Relaxed surfaces of Y2FeCrO6 (P21/c)

Miller indices refer to the conventional cell with roughly a = 7.6 Å, b = 5.3 Å, c = 5.6 Å, beta = 90.1°. A slab's termination, or an adsorbate's site, needn't be the most stable one. Unless it was free, the lattice is the bulk crystal's, which may come from another functional.

A (21-1) slab (8 Cr, 8 Fe, 48 O and 16 Y atoms), relaxed in r2SCAN:
80
Lattice="7.6519 0 0 0.4193 10.7469 0 0 0 25.7152" pbc="T T F"
O 1.638 3.019 7.753
O 2.115 8.566 7.943
O 5.981 10.218 7.888
O 6.163 4.98 7.979
O 4.207 6.904 8.32
Y 4.16 9.198 8.665
Fe 5.8 1.088 8.844
Fe 1.979 1.583 8.773
O 4.021 1.856 8.85
Y 7.878 9.276 8.751
O 0.143 0.752 8.912
Cr 5.986 6.593 8.946
Cr 2.367 6.91 8.871
Y 4.389 4.077 8.978
Y 0.365 4.249 8.956
O 0.353 6.785 9.217
O 2.473 5.078 9.636
O 6.386 2.919 9.837
O 5.817 8.342 9.949
O 3.001 10.573 9.963
O 5.442 5.59 10.425
O 1.728 2.467 10.486
O 2.742 7.771 10.52
O 5.604 0.357 10.64
O 0.543 9.428 10.952
Y 7.677 1.149 11.25
Y 3.679 1.252 11.343
Fe 2.222 4.133 11.439
O 0.322 4.713 11.418
O 4.135 3.488 11.453
Fe 6.108 4.03 11.499
Cr 2.461 9.462 11.524
Y 0.761 6.923 11.575
Cr 6.286 9.409 11.55
Y 4.472 7.006 11.829
O 4.37 9.402 12.125
O 1.737 0.38 12.538
O 2.744 5.723 12.531
O 6.545 7.7 12.496
O 6.627 2.529 12.68
O 1.891 8.315 13.035
O 1.973 3.144 13.219
O 5.773 5.12 13.185
O 6.781 10.463 13.177
O 4.148 1.442 13.59
Y 4.045 3.837 13.886
Y 7.757 3.921 14.14
Cr 2.232 1.434 14.165
Cr 6.057 1.382 14.191
Fe 2.41 6.814 14.216
O 0.544 6.131 14.297
Fe 6.296 6.71 14.276
O 4.383 7.355 14.262
Y 4.839 9.591 14.372
Y 0.841 9.694 14.465
O 0.323 1.416 14.763
O 2.913 10.486 15.076
O 5.776 3.073 15.196
O 6.789 8.376 15.229
O 3.076 5.253 15.29
O 5.517 0.271 15.752
O 2.701 2.501 15.766
O 2.131 7.924 15.878
O 6.044 5.765 16.079
O 0.513 4.058 16.498
Y 4.129 6.766 16.737
Cr 6.151 3.933 16.844
Cr 2.532 4.25 16.769
Y 0.501 6.594 16.759
O 0.723 10.091 16.803
O 4.496 8.987 16.865
Fe 6.538 9.26 16.942
Fe 2.718 9.756 16.871
Y 0.64 1.568 16.964
Y 4.358 1.646 17.05
O 4.311 3.939 17.396
O 2.355 5.863 17.736
O 2.537 0.625 17.827
O 6.403 2.277 17.773
O 6.88 7.824 17.963

A (001) slab (4 Cr, 4 Fe, 24 O and 8 Y atoms), relaxed in r2SCAN:
40
Lattice="5.2554 0 0 0 7.5715 0 0 0 25.8581" pbc="T T F"
O 3.497 3.963 7.895
O 3.483 7.457 7.894
Y 2.766 1.918 8.546
O 0.516 5.677 8.477
Cr 5.132 3.904 8.84
Fe 5.133 7.444 8.826
O 4.913 1.949 8.875
Y 2.654 5.691 8.997
O 1.576 0.422 9.835
O 1.598 3.398 9.881
O 4.293 4.214 10.5
O 4.267 7.155 10.513
Y 0.172 1.918 11.13
O 2.056 5.669 11.286
Cr 2.637 3.825 11.517
Fe 2.618 7.546 11.506
O 3.219 1.932 11.647
Y 5.192 5.691 11.993
O 1.033 0.433 12.631
O 1.052 3.383 12.65
O 3.679 4.223 13.208
O 3.661 7.173 13.228
Y 2.564 1.915 13.865
O 0.591 5.674 14.212
Cr 0.01 3.781 14.341
Fe 5.246 0.06 14.352
O 4.684 1.937 14.572
Y 2.8 5.688 14.728
O 1.64 0.451 15.346
O 1.666 3.391 15.359
O 4.226 4.208 15.977
O 4.204 7.184 16.023
Y 0.028 1.915 16.861
Fe 2.506 0.162 17.032
Cr 2.505 3.702 17.019
O 2.287 5.657 16.983
Y 0.14 5.688 17.311
O 3.145 1.928 17.382
O 0.857 0.149 17.964
O 0.87 3.643 17.963

A (211) slab (8 Cr, 8 Fe, 48 O and 16 Y atoms), relaxed in r2SCAN:
80
Lattice="7.6519 0 0 -0.4465 10.7652 0 0 0 25.627" pbc="T T F"
O 1.296 10.374 7.819
O 5.525 3.099 7.88
O 1.654 4.809 7.899
O 5.688 8.512 7.93
O 3.758 6.505 8.21
Y 3.739 4.191 8.601
Y 7.401 4.107 8.688
Cr 2.014 1.107 8.814
Fe 1.94 6.49 8.788
O 4 0.781 8.859
Cr 5.829 1.482 8.856
O 0.14 1.874 8.891
Fe 5.534 6.884 8.859
Y -0.081 9.183 8.936
Y 3.852 9.356 8.945
O -0.11 6.648 9.112
O 1.99 8.31 9.687
O 5.394 5.098 9.84
O 5.917 10.501 9.84
O 2.582 2.811 9.901
O 4.964 7.882 10.411
O 1.752 0.233 10.49
O 2.343 5.619 10.469
O 5.611 2.262 10.552
O 0.109 4.016 10.884
Y 0.002 1.496 11.242
Y 3.693 1.409 11.312
O -0.144 8.73 11.366
Cr 1.754 9.306 11.437
Fe 2.037 3.945 11.47
Fe 5.865 4.034 11.493
Y 0.358 6.524 11.503
Cr 5.623 9.376 11.461
O 3.669 9.934 11.456
Y 4.019 6.432 11.776
O 3.955 4.002 12.072
O 1.697 2.307 12.526
O 6.117 5.778 12.461
O 2.273 7.693 12.481
O 6.613 0.09 12.621
O 1.445 5.148 13.006
O 6.36 2.932 13.101
O 5.338 8.31 13.146
O 1.494 10.225 13.166
O 4.103 1.236 13.555
Y 3.592 9.571 13.851
Fe 2.192 1.204 14.134
Y 7.253 9.479 14.124
Fe 6.021 1.293 14.157
O 3.942 6.069 14.171
Cr 1.988 6.628 14.166
Cr 5.857 6.697 14.19
Y 4.364 3.829 14.315
O 0.103 7.273 14.261
Y 0.404 3.743 14.385
O 0.297 1.222 14.743
O 2.447 2.976 15.075
O 6.306 5.005 15.137
O 2.647 8.121 15.216
O 5.268 10.384 15.158
O 5.476 2.427 15.726
O 2.664 0.14 15.787
O 1.694 5.502 15.787
O 5.621 7.693 15.94
O 0.07 9.355 16.515
O 0.265 3.364 16.736
Y 3.759 6.647 16.681
Y 0.04 6.82 16.691
Cr 2.228 3.756 16.771
Cr 6.044 4.131 16.813
O 4.057 4.457 16.767
Fe 2.078 9.12 16.768
Fe 5.671 9.514 16.838
Y 0.657 1.131 16.939
Y 4.319 1.047 17.026
O 3.853 9.498 17.417
O 6.403 0.429 17.728
O 2.533 2.139 17.747
O 1.924 7.491 17.697
O 6.315 5.629 17.808

A (010) slab (4 Cr, 4 Fe, 24 O and 8 Y atoms), relaxed in r2SCAN:
40
Lattice="5.5617 0 0 -0.0187 7.5715 0 0 0 25.2252" pbc="T T F"
O 3.664 7.401 7.824
O 3.71 3.962 7.867
O 5.407 1.908 8.283
Y 2.576 5.681 8.617
Fe 5.382 0.029 8.691
Y 3.121 1.894 8.673
Cr 5.392 3.748 8.737
O 0.275 5.676 8.954
O 1.675 0.394 9.684
O 1.648 3.374 9.713
O 4.504 0.355 10.383
O 4.513 3.417 10.377
O 3.041 5.648 10.717
Y 0.436 1.887 11.153
Fe 2.788 0.016 11.318
Cr 2.788 3.791 11.316
Y 5.231 5.675 11.348
O 2.598 1.92 11.892
O 1.142 4.249 12.327
O 1.118 7.115 12.31
O 3.923 4.249 12.899
O 3.899 7.116 12.915
O 5.379 1.92 13.333
Fe 0.007 0.016 13.907
Cr 0.007 3.792 13.909
Y 2.45 5.675 13.877
Y 3.217 1.888 14.072
O 0.26 5.649 14.508
O 1.723 0.356 14.842
O 1.732 3.417 14.849
O 4.455 0.394 15.542
O 4.429 3.375 15.513
O 3.055 5.676 16.272
Fe 2.601 0.029 16.534
Cr 2.612 3.748 16.489
Y 0.34 1.894 16.55
Y 5.357 5.682 16.608
O 2.626 1.908 16.943
O 0.929 3.962 17.358
O 0.883 7.402 17.401
